Relaxed structures from a DFT study of SiH2Cl adsorbed on Si-terminated tetragonal MoSi2(112) precovered with 16.9 Si per nm²

They can include metastable forms and reference structures, such as a clean host or a free molecule. Learned potentials proposed many of the starting structures, and made any amorphous part.

A slab (ClH2Mo24Si82), relaxed in rev-vdW-DF2 with the first 48 atoms held:
109
Lattice="12.8556 0 0 -3.222 9.6417 0 0 0 27.5" pbc="T T F"
Si 3.178 3.18 6
Si 9.606 3.18 6
Si -0.039 6.394 6
Si 6.389 6.394 6
Si 3.172 9.608 6
Si 9.6 9.608 6
Si 5.609 2.397 6.673
Si 12.036 2.397 6.673
Si 2.392 5.611 6.673
Si 8.82 5.611 6.673
Si -0.825 8.825 6.673
Si 5.603 8.825 6.673
Mo 1.581 1.583 7.321
Mo 8.009 1.583 7.321
Mo 4.793 4.797 7.321
Mo 11.22 4.797 7.321
Mo 1.576 8.011 7.321
Mo 8.004 8.011 7.321
Si 3.982 0.769 7.968
Si 10.41 0.769 7.968
Si 0.765 3.983 7.968
Si 7.193 3.983 7.968
Si 3.977 7.197 7.968
Si 10.404 7.197 7.968
Si 3.196 3.199 8.641
Si 9.624 3.199 8.641
Si -0.02 6.413 8.641
Si 6.407 6.413 8.641
Si 3.191 9.627 8.641
Si 9.619 9.627 8.641
Mo 5.597 2.385 9.289
Mo 12.024 2.385 9.289
Mo 2.38 5.599 9.289
Mo 8.808 5.599 9.289
Mo -0.836 8.813 9.289
Mo 5.591 8.813 9.289
Si 1.57 1.571 9.937
Si 7.997 1.571 9.937
Si 4.781 4.785 9.937
Si 11.209 4.785 9.937
Si 1.564 7.999 9.937
Si 7.992 7.999 9.937
Si 4 0.787 10.609
Si 10.428 0.787 10.609
Si 0.784 4.001 10.609
Si 7.212 4.001 10.609
Si 3.995 7.215 10.609
Si 10.423 7.215 10.609
Mo 3.181 3.184 11.291
Mo 9.6 3.179 11.284
Mo -0.013 6.389 11.3
Mo 6.416 6.425 11.295
Mo 3.162 9.63 11.271
Mo 9.621 9.633 11.278
Si 5.573 2.413 11.891
Si 12.023 2.411 11.899
Si 2.378 5.604 11.92
Si -0.818 8.787 11.925
Si 5.596 8.824 11.926
Si 8.83 5.583 11.998
Si 1.632 7.977 12.488
Si 8.021 8.091 12.479
Si 1.6 1.593 12.567
Si 7.992 1.604 12.6
Si 4.779 4.827 12.607
Si 11.153 4.781 12.729
Mo 10.402 0.853 13.223
Mo 7.102 3.986 13.223
Mo -2.366 7.243 13.199
Mo 4.006 7.251 13.162
Mo 4.05 0.732 13.302
Mo 0.811 3.959 13.285
Si 6.7 6.417 13.796
Si 3.19 9.572 13.768
Si 9.528 9.589 13.833
Si 3.208 3.156 13.853
Si 9.44 3.197 13.87
Si 0.029 6.372 13.883
Si 11.63 2.928 14.54
Si 5.943 2.169 14.639
Si 2.906 5.391 14.553
Si -1.132 9.293 14.557
Si 5.375 9.443 14.679
Si 8.712 7.362 14.995
Si 1.25 8.267 14.966
Si 1.207 2.537 15.445
Si 5.988 4.665 15.495
Si 11.068 0.062 15.576
Si 5.197 6.964 15.592
Si -1.707 6.533 15.662
Si 3.432 1.602 15.771
Si 8.173 3.83 15.872
Si 0.486 4.891 15.986
Si 3.053 7.625 16.428
Si -0.675 8.477 16.722
Si -0.36 1.362 16.9
Si 6.847 2.114 16.885
Si 11.592 3.544 16.918
Si 4.686 3.281 16.989
Si 9.782 5.12 17.013
Si 2.608 5.307 16.962
Si 6.508 8.355 17.015
Si 4.424 9.545 16.951
Si 8.712 7.258 17.444
Si -2.623 9.084 17.945
Cl 2.272 1.74 19.913
Si -2.066 9.628 20.154
H -1.192 8.633 20.841
H -0.006 0.316 21.03

A slab (ClH2Mo24Si82), relaxed in rev-vdW-DF2 with the first 48 atoms held:
109
Lattice="12.8556 0 0 -3.222 9.6417 0 0 0 27.5" pbc="T T F"
Si 3.178 3.18 6
Si 9.606 3.18 6
Si -0.039 6.394 6
Si 6.389 6.394 6
Si 3.172 9.608 6
Si 9.6 9.608 6
Si 5.609 2.397 6.673
Si 12.036 2.397 6.673
Si 2.392 5.611 6.673
Si 8.82 5.611 6.673
Si -0.825 8.825 6.673
Si 5.603 8.825 6.673
Mo 1.581 1.583 7.321
Mo 8.009 1.583 7.321
Mo 4.793 4.797 7.321
Mo 11.22 4.797 7.321
Mo 1.576 8.011 7.321
Mo 8.004 8.011 7.321
Si 3.982 0.769 7.968
Si 10.41 0.769 7.968
Si 0.765 3.983 7.968
Si 7.193 3.983 7.968
Si 3.977 7.197 7.968
Si 10.404 7.197 7.968
Si 3.196 3.199 8.641
Si 9.624 3.199 8.641
Si -0.02 6.413 8.641
Si 6.407 6.413 8.641
Si 3.191 9.627 8.641
Si 9.619 9.627 8.641
Mo 5.597 2.385 9.289
Mo 12.024 2.385 9.289
Mo 2.38 5.599 9.289
Mo 8.808 5.599 9.289
Mo -0.836 8.813 9.289
Mo 5.591 8.813 9.289
Si 1.57 1.571 9.937
Si 7.997 1.571 9.937
Si 4.781 4.785 9.937
Si 11.209 4.785 9.937
Si 1.564 7.999 9.937
Si 7.992 7.999 9.937
Si 4 0.787 10.609
Si 10.428 0.787 10.609
Si 0.784 4.001 10.609
Si 7.212 4.001 10.609
Si 3.995 7.215 10.609
Si 10.423 7.215 10.609
Mo 3.181 3.184 11.29
Mo 9.6 3.18 11.285
Mo -0.012 6.389 11.299
Mo 6.416 6.424 11.294
Mo 3.162 9.63 11.271
Mo 9.621 9.634 11.28
Si 5.572 2.413 11.892
Si 12.023 2.411 11.899
Si 2.377 5.604 11.92
Si -0.818 8.787 11.927
Si 5.596 8.826 11.925
Si 8.829 5.583 11.998
Si 1.632 7.978 12.488
Si 8.02 8.091 12.479
Si 1.6 1.593 12.568
Si 7.992 1.604 12.6
Si 4.778 4.826 12.605
Si 11.154 4.781 12.728
Mo 10.401 0.854 13.226
Mo 7.101 3.987 13.223
Mo -2.366 7.241 13.198
Mo 4.008 7.251 13.159
Mo 4.049 0.732 13.303
Mo 0.81 3.959 13.285
Si 6.687 6.418 13.792
Si 3.191 9.57 13.769
Si 9.529 9.585 13.836
Si 3.207 3.16 13.853
Si 9.438 3.197 13.87
Si 0.029 6.374 13.88
Si 11.628 2.929 14.54
Si 5.948 2.166 14.639
Si 2.905 5.394 14.554
Si -1.132 9.296 14.564
Si 5.377 9.444 14.681
Si 8.705 7.351 14.98
Si 1.25 8.269 14.968
Si 1.203 2.537 15.444
Si 5.986 4.667 15.496
Si 11.074 0.068 15.583
Si 5.185 6.963 15.59
Si -1.707 6.525 15.66
Si 3.434 1.611 15.764
Si 8.174 3.834 15.87
Si 0.482 4.898 15.981
Si 3.047 7.633 16.439
Si -0.676 8.464 16.722
Si -0.362 1.372 16.919
Si 6.855 2.115 16.882
Si 11.586 3.554 16.916
Si 4.694 3.278 16.992
Si 9.774 5.125 17.021
Si 2.6 5.314 16.961
Si 6.506 8.351 17.007
Si 4.427 9.545 16.956
Si 8.705 7.263 17.416
Si -2.626 9.077 17.943
Si -2.166 9.043 20.24
H 2.076 0.425 20.617
Cl -1.353 7.162 20.635
H 9.485 9.196 21.107

A slab (ClH2Mo24Si82), relaxed in rev-vdW-DF2 with the first 48 atoms held:
109
Lattice="12.8556 0 0 -3.222 9.6417 0 0 0 27.5" pbc="T T F"
Si 3.178 3.18 6
Si 9.606 3.18 6
Si -0.039 6.394 6
Si 6.389 6.394 6
Si 3.172 9.608 6
Si 9.6 9.608 6
Si 5.609 2.397 6.673
Si 12.036 2.397 6.673
Si 2.392 5.611 6.673
Si 8.82 5.611 6.673
Si -0.825 8.825 6.673
Si 5.603 8.825 6.673
Mo 1.581 1.583 7.321
Mo 8.009 1.583 7.321
Mo 4.793 4.797 7.321
Mo 11.22 4.797 7.321
Mo 1.576 8.011 7.321
Mo 8.004 8.011 7.321
Si 3.982 0.769 7.968
Si 10.41 0.769 7.968
Si 0.765 3.983 7.968
Si 7.193 3.983 7.968
Si 3.977 7.197 7.968
Si 10.404 7.197 7.968
Si 3.196 3.199 8.641
Si 9.624 3.199 8.641
Si -0.02 6.413 8.641
Si 6.407 6.413 8.641
Si 3.191 9.627 8.641
Si 9.619 9.627 8.641
Mo 5.597 2.385 9.289
Mo 12.024 2.385 9.289
Mo 2.38 5.599 9.289
Mo 8.808 5.599 9.289
Mo -0.836 8.813 9.289
Mo 5.591 8.813 9.289
Si 1.57 1.571 9.937
Si 7.997 1.571 9.937
Si 4.781 4.785 9.937
Si 11.209 4.785 9.937
Si 1.564 7.999 9.937
Si 7.992 7.999 9.937
Si 4 0.787 10.609
Si 10.428 0.787 10.609
Si 0.784 4.001 10.609
Si 7.212 4.001 10.609
Si 3.995 7.215 10.609
Si 10.423 7.215 10.609
Mo 3.181 3.184 11.29
Mo 9.599 3.18 11.284
Mo -0.012 6.389 11.299
Mo 6.416 6.424 11.294
Mo 3.162 9.63 11.271
Mo 9.621 9.633 11.281
Si 5.572 2.412 11.892
Si 12.023 2.411 11.899
Si 2.377 5.604 11.92
Si -0.818 8.788 11.928
Si 5.596 8.825 11.925
Si 8.829 5.584 11.998
Si 1.632 7.979 12.484
Si 8.021 8.091 12.48
Si 1.601 1.592 12.569
Si 7.993 1.604 12.6
Si 4.778 4.827 12.605
Si 11.153 4.78 12.729
Mo 10.401 0.853 13.224
Mo 7.101 3.987 13.223
Mo -2.365 7.241 13.201
Mo 4.007 7.251 13.159
Mo 4.049 0.731 13.303
Mo 0.81 3.958 13.284
Si 6.685 6.418 13.791
Si 3.193 9.573 13.768
Si 9.534 9.587 13.84
Si 3.207 3.16 13.851
Si 9.438 3.197 13.87
Si 0.029 6.371 13.881
Si 11.628 2.926 14.539
Si 5.948 2.166 14.64
Si 2.906 5.394 14.553
Si -1.125 9.289 14.576
Si 5.378 9.44 14.682
Si 8.703 7.351 14.979
Si 1.263 8.262 14.959
Si 1.202 2.533 15.44
Si 5.987 4.669 15.496
Si 11.069 0.066 15.579
Si 5.184 6.965 15.591
Si -1.708 6.525 15.661
Si 3.435 1.615 15.761
Si 8.173 3.832 15.87
Si 0.48 4.893 15.979
Si 3.047 7.633 16.446
Si -0.661 8.45 16.738
Si -0.363 1.365 16.909
Si 6.853 2.115 16.884
Si 11.586 3.547 16.915
Si 4.693 3.281 16.992
Si 9.775 5.123 17.019
Si 2.6 5.311 16.959
Si 6.506 8.352 17.012
Si 4.428 9.546 16.958
Si 8.701 7.265 17.412
Si -2.622 9.071 17.934
Si -2.489 9.255 20.265
H 1.547 0.79 20.694
H -1.973 8.024 20.932
Cl 8.414 9.555 20.939
